Relaxed structures from a DFT study of H2Se adsorbed on hydroxylated monoclinic ZrO2(-111), with 4.5 bridging OH per nm²

They can include metastable forms and reference structures, such as a clean host or a free molecule. Learned potentials proposed many of the starting structures, and made any amorphous part.

A slab (H14O78SeZr36), relaxed in r2SCAN+rVV10 with the first 45 atoms held:
129
Lattice="11.9703 0 0 -4.9808 11.1149 0 0 0 27" pbc="T T F"
H 0.136 2.003 5.001
H 6.455 5.707 5.001
H 0.808 9.414 5
H 7.439 2.711 5.131
H 1.79 6.416 5.131
H -3.862 10.115 5.135
O -0.314 2.757 5.399
O 6.005 6.461 5.4
O 0.357 10.167 5.4
O 7.946 3.331 5.665
O 2.297 7.037 5.664
O -3.355 10.739 5.665
O 10.665 0.424 6.316
O 5.014 4.129 6.315
O -0.636 7.834 6.316
O 4.149 0.677 6.63
O 8.146 0.699 6.563
Zr 9.684 2.355 6.648
O -1.501 4.382 6.631
O 2.496 4.404 6.561
Zr 4.033 6.059 6.648
O -3.155 8.109 6.562
O 4.819 8.087 6.63
Zr -1.617 9.764 6.647
Zr 3.741 2.632 7.046
Zr -1.91 6.337 7.046
Zr 4.411 10.042 7.046
Zr 6.226 0.108 7.101
Zr 0.575 3.813 7.1
Zr 6.894 7.518 7.101
O 1.75 2.014 7.175
O 8.07 5.719 7.178
O 2.42 9.424 7.178
Zr 0.501 0.4 7.405
Zr 6.821 4.106 7.405
Zr 1.17 7.811 7.405
O 5.89 2.14 7.743
O 0.24 5.845 7.743
O 6.559 9.55 7.743
O -0.659 2.231 8.026
O 5.661 5.936 8.027
O 0.011 9.641 8.027
O 8.57 3.07 8.241
O 2.919 6.775 8.241
O -2.731 10.48 8.24
O 3.798 3.01 8.989
O -1.852 6.72 8.986
O 4.465 10.425 8.993
O 6.692 0.197 9.325
O 1.036 3.899 9.314
O 7.351 7.61 9.319
O 0.242 0.317 9.546
O 6.561 4.017 9.546
O 0.912 7.725 9.546
Zr 5.566 2.027 9.845
Zr -0.088 5.735 9.843
Zr 6.221 9.448 9.859
O 4.249 0.463 10.01
O -1.405 4.17 10.006
O 4.912 7.873 10.014
Zr -0.283 2.34 10.167
Zr 6.036 6.047 10.165
Zr 0.391 9.752 10.171
Zr 8.619 3.559 10.257
Zr 2.967 7.259 10.262
Zr -2.679 10.964 10.257
O 9.743 1.731 10.42
O 4.09 5.428 10.415
O -1.557 9.136 10.418
Zr 8.44 0.153 10.607
Zr 2.776 3.863 10.583
Zr -2.878 7.571 10.579
O 1.781 1.872 10.88
O 8.092 5.586 10.875
O 2.447 9.283 10.891
O 7.308 1.994 11.121
O 1.648 5.694 11.11
O -3.996 9.409 11.111
O 4.542 2.879 11.443
O -1.114 6.582 11.44
O 5.211 10.29 11.464
O -0.207 2.854 12.187
O 6.089 6.532 12.192
O 0.439 10.242 12.198
O 8.986 3.689 12.387
O 3.336 7.349 12.392
O -2.303 11.075 12.393
O 8.087 0.041 12.717
O 2.446 3.749 12.691
O -3.207 7.46 12.681
Zr 1.531 1.775 13.008
Zr 7.838 5.494 13.018
Zr 2.194 9.182 13.025
O 0.27 0.184 13.256
Zr 7.764 2.09 13.318
O 6.59 3.883 13.271
Zr 2.113 5.784 13.326
O 0.933 7.581 13.26
Zr -3.542 9.496 13.317
Zr 4.6 3.255 13.382
Zr -1.055 6.97 13.376
Zr 5.266 10.674 13.444
O 9.842 1.555 13.709
Zr -1.359 3.567 13.754
O 4.188 5.214 13.796
Zr 4.965 7.238 13.782
O -1.469 8.925 13.796
O 6.521 8.883 13.847
Zr -0.68 10.948 13.788
O 5.84 1.49 13.87
O 0.186 5.189 13.865
O 3.317 1.76 14.121
O -2.336 5.479 14.118
O 3.987 9.141 14.105
O 0.372 2.555 14.787
O 6.708 6.269 14.765
O 1.057 9.968 14.767
O 8.681 3.12 15.035
O 2.988 6.827 15.034
O -2.654 10.547 15.036
H 0.878 3.199 15.296
H 7.221 6.91 15.27
H 1.569 10.599 15.284
H 1.897 0.207 15.415
H 2.533 7.58 15.429
H 8.232 3.865 15.452
H -0.449 1.189 15.924
Se 10.618 0.126 16.434
H 6.758 10.331 16.695

A slab (H14O78SeZr36), relaxed in r2SCAN+rVV10 with the first 45 atoms held:
129
Lattice="11.9703 0 0 -4.9808 11.1149 0 0 0 27" pbc="T T F"
H 0.136 2.003 5.001
H 6.455 5.707 5.001
H 0.808 9.414 5
H 7.439 2.711 5.131
H 1.79 6.416 5.131
H -3.862 10.115 5.135
O -0.314 2.757 5.399
O 6.005 6.461 5.4
O 0.357 10.167 5.4
O 7.946 3.331 5.665
O 2.297 7.037 5.664
O -3.355 10.739 5.665
O 10.665 0.424 6.316
O 5.014 4.129 6.315
O -0.636 7.834 6.316
O 4.149 0.677 6.63
O 8.146 0.699 6.563
Zr 9.684 2.355 6.648
O -1.501 4.382 6.631
O 2.496 4.404 6.561
Zr 4.033 6.059 6.648
O -3.155 8.109 6.562
O 4.819 8.087 6.63
Zr -1.617 9.764 6.647
Zr 3.741 2.632 7.046
Zr -1.91 6.337 7.046
Zr 4.411 10.042 7.046
Zr 6.226 0.108 7.101
Zr 0.575 3.813 7.1
Zr 6.894 7.518 7.101
O 1.75 2.014 7.175
O 8.07 5.719 7.178
O 2.42 9.424 7.178
Zr 0.501 0.4 7.405
Zr 6.821 4.106 7.405
Zr 1.17 7.811 7.405
O 5.89 2.14 7.743
O 0.24 5.845 7.743
O 6.559 9.55 7.743
O -0.659 2.231 8.026
O 5.661 5.936 8.027
O 0.011 9.641 8.027
O 8.57 3.07 8.241
O 2.919 6.775 8.241
O -2.731 10.48 8.24
O 3.798 3.009 8.989
O -1.853 6.719 8.986
O 4.466 10.425 8.993
O 6.692 0.197 9.325
O 1.036 3.899 9.314
O 7.351 7.61 9.319
O 0.242 0.316 9.545
O 6.561 4.017 9.545
O 0.911 7.725 9.546
Zr 5.566 2.027 9.845
Zr -0.088 5.735 9.843
Zr 6.221 9.448 9.859
O 4.249 0.463 10.01
O -1.405 4.17 10.006
O 4.912 7.873 10.014
Zr -0.283 2.34 10.166
Zr 6.036 6.047 10.166
Zr 0.391 9.752 10.17
Zr 8.619 3.56 10.257
Zr 2.967 7.258 10.262
Zr -2.679 10.963 10.257
O 9.743 1.731 10.419
O 4.09 5.427 10.415
O -1.557 9.135 10.417
Zr 8.441 0.153 10.606
Zr 2.776 3.863 10.584
Zr -2.878 7.57 10.58
O 1.782 1.872 10.879
O 8.091 5.586 10.875
O 2.447 9.282 10.889
O 7.308 1.994 11.121
O 1.649 5.694 11.111
O -3.996 9.409 11.112
O 4.544 2.88 11.443
O -1.114 6.581 11.441
O 5.211 10.291 11.464
O -0.205 2.855 12.186
O 6.087 6.53 12.194
O 0.438 10.24 12.196
O 8.984 3.691 12.389
O 3.336 7.35 12.393
O -2.304 11.074 12.393
O 8.083 0.039 12.716
O 2.446 3.748 12.69
O -3.207 7.459 12.682
Zr 1.533 1.774 13.008
Zr 7.837 5.495 13.02
Zr 2.193 9.181 13.024
O 0.271 0.184 13.264
Zr 7.764 2.088 13.312
O 6.591 3.882 13.276
Zr 2.114 5.784 13.327
O 0.932 7.58 13.264
Zr -3.541 9.495 13.319
Zr 4.601 3.256 13.382
Zr -1.056 6.967 13.378
Zr 5.265 10.674 13.444
O 9.841 1.556 13.691
Zr -1.358 3.563 13.752
O 4.187 5.213 13.796
Zr 4.965 7.24 13.785
O -1.468 8.923 13.791
O 6.519 8.883 13.84
Zr -0.681 10.947 13.787
O 5.84 1.488 13.871
O 0.186 5.187 13.864
O 3.317 1.76 14.121
O -2.337 5.475 14.121
O 3.985 9.143 14.107
O 0.372 2.552 14.785
O 6.706 6.27 14.766
O 1.056 9.968 14.767
O 8.681 3.104 15.045
O 2.991 6.828 15.034
O -2.643 10.546 15.034
H 0.876 3.193 15.299
H 7.215 6.902 15.285
H 1.566 10.612 15.27
H 1.922 0.205 15.429
H 2.535 7.58 15.429
H 8.23 3.85 15.457
H -0.381 1.121 15.897
Se 10.74 0.031 16.451
H 9.624 0.982 16.544

A slab (H14O78SeZr36), relaxed in r2SCAN+rVV10 with the first 45 atoms held:
129
Lattice="11.9703 0 0 -4.9808 11.1149 0 0 0 27" pbc="T T F"
H 0.136 2.003 5.001
H 6.455 5.707 5.001
H 0.808 9.414 5
H 7.439 2.711 5.131
H 1.79 6.416 5.131
H -3.862 10.115 5.135
O -0.314 2.757 5.399
O 6.005 6.461 5.4
O 0.357 10.167 5.4
O 7.946 3.331 5.665
O 2.297 7.037 5.664
O -3.355 10.739 5.665
O 10.665 0.424 6.316
O 5.014 4.129 6.315
O -0.636 7.834 6.316
O 4.149 0.677 6.63
O 8.146 0.699 6.563
Zr 9.684 2.355 6.648
O -1.501 4.382 6.631
O 2.496 4.404 6.561
Zr 4.033 6.059 6.648
O -3.155 8.109 6.562
O 4.819 8.087 6.63
Zr -1.617 9.764 6.647
Zr 3.741 2.632 7.046
Zr -1.91 6.337 7.046
Zr 4.411 10.042 7.046
Zr 6.226 0.108 7.101
Zr 0.575 3.813 7.1
Zr 6.894 7.518 7.101
O 1.75 2.014 7.175
O 8.07 5.719 7.178
O 2.42 9.424 7.178
Zr 0.501 0.4 7.405
Zr 6.821 4.106 7.405
Zr 1.17 7.811 7.405
O 5.89 2.14 7.743
O 0.24 5.845 7.743
O 6.559 9.55 7.743
O -0.659 2.231 8.026
O 5.661 5.936 8.027
O 0.011 9.641 8.027
O 8.57 3.07 8.241
O 2.919 6.775 8.241
O -2.731 10.48 8.24
O 3.798 3.013 8.988
O -1.854 6.718 8.987
O 4.466 10.423 8.988
O 6.686 0.195 9.319
O 1.036 3.902 9.317
O 7.353 7.605 9.316
O 0.241 0.315 9.546
O 6.562 4.021 9.545
O 0.912 7.724 9.546
Zr 5.562 2.03 9.844
Zr -0.089 5.736 9.844
Zr 6.231 9.441 9.844
O 4.246 0.464 10.01
O -1.404 4.169 10.01
O 4.915 7.873 10.013
Zr -0.283 2.34 10.171
Zr 6.037 6.044 10.169
Zr 0.385 9.75 10.17
Zr 8.62 3.558 10.264
Zr 2.969 7.261 10.263
Zr -2.683 10.969 10.264
O 9.742 1.726 10.421
O 4.092 5.431 10.422
O -1.559 9.136 10.418
Zr 8.424 0.16 10.585
Zr 2.774 3.862 10.584
Zr -2.877 7.57 10.584
O 1.776 1.877 10.884
O 8.096 5.581 10.885
O 2.446 9.283 10.886
O 7.303 1.997 11.111
O 1.651 5.699 11.117
O -3.999 9.403 11.109
O 4.542 2.882 11.44
O -1.11 6.592 11.438
O 5.205 10.288 11.439
O -0.226 2.839 12.194
O 6.096 6.544 12.196
O 0.443 10.246 12.196
O 8.999 3.665 12.397
O 3.342 7.36 12.404
O -2.304 11.068 12.393
O 8.093 0.051 12.688
O 2.45 3.756 12.686
O -3.204 7.46 12.689
Zr 1.522 1.784 13.032
Zr 7.854 5.484 13.026
Zr 2.196 9.193 13.023
O 0.267 0.172 13.236
Zr 7.769 2.09 13.327
O 6.588 3.888 13.252
Zr 2.11 5.781 13.324
O 0.943 7.588 13.27
Zr -3.534 9.497 13.325
Zr 4.6 3.265 13.379
Zr -1.051 6.968 13.377
Zr 5.27 10.675 13.376
O 9.838 1.515 13.791
Zr -1.338 3.542 13.794
O 0.186 5.203 13.842
O 4.183 5.226 13.816
Zr 4.983 7.254 13.779
O -1.462 8.929 13.799
Zr -0.682 10.952 13.786
O 5.846 1.501 13.874
O 6.513 8.902 13.867
O 3.33 1.76 14.108
O -2.324 5.473 14.122
O 3.996 9.174 14.111
O 0.39 2.557 14.744
O 6.713 6.268 14.765
O 1.066 9.98 14.764
O 8.654 3.142 15.03
O -2.657 10.556 15.028
O 3.008 6.868 15.06
H 0.926 3.106 15.345
H 7.223 6.885 15.299
H 1.573 10.617 15.278
H 1.869 0.19 15.431
H 8.206 3.893 15.435
H 2.561 7.63 15.447
H 2.868 5.41 16.245
H 3.617 3.449 16.614
Se 2.421 4.2 16.998

A slab (H14O78SeZr36), relaxed in r2SCAN+rVV10 with the first 45 atoms held:
129
Lattice="11.9703 0 0 -4.9808 11.1149 0 0 0 27" pbc="T T F"
H 0.136 2.003 5.001
H 6.455 5.707 5.001
H 0.808 9.414 5
H 7.439 2.711 5.131
H 1.79 6.416 5.131
H -3.862 10.115 5.135
O -0.314 2.757 5.399
O 6.005 6.461 5.4
O 0.357 10.167 5.4
O 7.946 3.331 5.665
O 2.297 7.037 5.664
O -3.355 10.739 5.665
O 10.665 0.424 6.316
O 5.014 4.129 6.315
O -0.636 7.834 6.316
O 4.149 0.677 6.63
O 8.146 0.699 6.563
Zr 9.684 2.355 6.648
O -1.501 4.382 6.631
O 2.496 4.404 6.561
Zr 4.033 6.059 6.648
O -3.155 8.109 6.562
O 4.819 8.087 6.63
Zr -1.617 9.764 6.647
Zr 3.741 2.632 7.046
Zr -1.91 6.337 7.046
Zr 4.411 10.042 7.046
Zr 6.226 0.108 7.101
Zr 0.575 3.813 7.1
Zr 6.894 7.518 7.101
O 1.75 2.014 7.175
O 8.07 5.719 7.178
O 2.42 9.424 7.178
Zr 0.501 0.4 7.405
Zr 6.821 4.106 7.405
Zr 1.17 7.811 7.405
O 5.89 2.14 7.743
O 0.24 5.845 7.743
O 6.559 9.55 7.743
O -0.659 2.231 8.026
O 5.661 5.936 8.027
O 0.011 9.641 8.027
O 8.57 3.07 8.241
O 2.919 6.775 8.241
O -2.731 10.48 8.24
O 3.795 3.014 8.981
O -1.862 6.698 8.994
O 4.473 10.428 8.988
O 6.683 0.189 9.309
O 1.025 3.904 9.311
O 7.355 7.595 9.328
O 0.24 0.312 9.543
O 6.569 4.025 9.542
O 0.908 7.722 9.545
Zr 5.559 2.031 9.84
Zr -0.094 5.736 9.846
Zr 6.229 9.442 9.856
O 4.252 0.465 10.03
O 4.919 7.878 10.023
O -1.405 4.163 10.053
Zr -0.27 2.331 10.158
Zr 6.037 6.04 10.175
Zr 0.389 9.743 10.168
Zr 8.619 3.545 10.281
Zr 2.968 7.268 10.259
Zr -2.679 10.96 10.255
O 9.751 1.728 10.443
O 4.085 5.445 10.401
O -1.568 9.126 10.401
Zr 8.425 0.156 10.573
Zr 2.776 3.875 10.574
Zr -2.879 7.561 10.598
O 1.799 1.873 10.854
O 8.094 5.551 10.924
O 2.453 9.29 10.88
O 7.3 1.994 11.084
O 1.648 5.703 11.111
O -4 9.402 11.113
O 4.561 2.951 11.413
O -1.112 6.592 11.45
O 5.213 10.307 11.454
O -0.187 2.816 12.182
O 6.079 6.506 12.209
O 0.424 10.164 12.186
O 3.329 7.368 12.393
O -2.303 11.068 12.388
O 8.951 3.628 12.511
O 8.111 0.055 12.674
O 2.45 3.748 12.671
O -3.225 7.453 12.697
Zr 1.566 1.763 13.01
Zr 2.174 9.187 13.033
Zr 7.815 5.474 13.066
O 0.246 0.188 13.215
Zr 7.705 2.014 13.342
Zr 2.134 5.795 13.322
O 0.933 7.577 13.301
Zr -3.56 9.499 13.323
Zr 4.581 3.253 13.366
Zr -1.068 6.974 13.388
Zr 5.251 10.72 13.4
O 6.603 3.848 13.457
O 5.723 1.427 13.566
Zr -1.228 3.572 13.751
O 0.187 5.192 13.828
O 4.176 5.233 13.777
Zr 4.957 7.269 13.795
O -1.484 8.914 13.802
Zr -0.682 10.949 13.776
O 9.773 1.607 13.943
O 6.488 8.938 13.864
O 3.316 1.779 14.147
O -2.351 5.466 14.146
O 3.991 9.194 14.096
O 0.47 2.52 14.699
O 1.071 10.028 14.74
O 6.69 6.33 14.775
O 3.026 6.865 15.028
O -2.684 10.56 15.01
H 7.189 6.954 15.311
H 1.606 10.66 15.259
H 1.849 0.194 15.42
H 0.879 2.982 15.434
H 2.581 7.614 15.442
O 10.217 3.681 16.007
H 9.76 4.535 16.025
Se 7.751 1.611 16.087
H 9.527 3.019 16.261
H 6.441 2.103 16.53
